Relaxed crystal structures

Rb2SeBr2Cl4 (I4/mmm), relaxed in r2SCAN+rVV10:
{"group": "I4/mmm", "cell": {"a": 7.176, "c": 10.057}, "sites": [["Rb", "4d", 0, 0.5, 0.25], ["Se", "2a", 0, 0, 0], ["Br", "4e", 0, 0, 0.2557], ["Cl", "8h", 0.2381, 0.2381, 0]]}

RbSbCl6 (R-3), relaxed in r2SCAN+rVV10:
{"group": "R-3", "cell": {"a": 9.437, "c": 8.527}, "sites": [["Rb", "3b", 0, 0, 0.5], ["Sb", "3a", 0, 0, 0], ["Cl", "18f", 0.1711, 0.2273, 0.1649]]}

RbAsCl6 (R-3), relaxed in r2SCAN+rVV10:
{"group": "R-3", "cell": {"a": 9.253, "c": 8.34}, "sites": [["Rb", "3b", 0, 0, 0.5], ["As", "3a", 0, 0, 0], ["Cl", "18f", 0.1653, 0.221, 0.1584]]}

RbNbCl6 (R-3), relaxed in r2SCAN+rVV10:
{"group": "R-3", "cell": {"a": 9.31, "c": 8.558}, "sites": [["Rb", "3b", 0, 0, 0.5], ["Nb", "3a", 0, 0, 0], ["Cl", "18f", 0.1721, 0.2289, 0.1608]]}

RbNbBr3Cl3 (R3), relaxed in r2SCAN+rVV10:
{"group": "R3", "cell": {"a": 9.64, "c": 8.753}, "sites": [["Rb", "3a", 0, 0, 0.49], ["Nb", "3a", 0, 0, 0.0012], ["Cl", "9b", 0.1687, 0.2204, 0.1583], ["Br", "9b", -0.1756, -0.2367, -0.1666]]}

RbWCl6 (R-3), relaxed in r2SCAN+rVV10:
{"group": "R-3", "cell": {"a": 9.26, "c": 8.476}, "sites": [["Rb", "3b", 0, 0, 0.5], ["W", "3a", 0, 0, 0], ["Cl", "18f", 0.1718, 0.2279, 0.1587]]}

RbNbBr2Cl4 (P-1), relaxed in PBEsol:
{"group": "P-1", "cell": {"a": 6.437, "b": 6.226, "c": 6.265, "alpha": 99.9, "beta": 103.76, "gamma": 98.35}, "sites": [["Rb", "1h", 0.5, 0.5, 0.5], ["Nb", "1a", 0, 0, 0], ["Br", "2i", 0.3293, 0.2169, -0.0707], ["Cl", "2i", -0.0468, 0.3245, 0.2236], ["Cl", "2i", 0.226, -0.0766, 0.3218]]}

RbNbBrCl5 (P1), relaxed in r2SCAN+rVV10:
{"group": "P1", "cell": {"a": 6.226, "b": 6.124, "c": 6.125, "alpha": 99.94, "beta": 101.11, "gamma": 98.77}, "sites": [["Rb", "1a", 0.505, 0.505, 0.495], ["Nb", "1a", 0.0009, -0.0069, -0.0044], ["Br", "1a", 0.3457, 0.2175, -0.0769], ["Cl", "1a", -0.3234, -0.2161, 0.0619], ["Cl", "1a", -0.0602, 0.3255, 0.2151], ["Cl", "1a", 0.0624, -0.3386, -0.2252], ["Cl", "1a", 0.2209, -0.0796, 0.3252], ["Cl", "1a", -0.215, 0.0655, -0.3376]]}
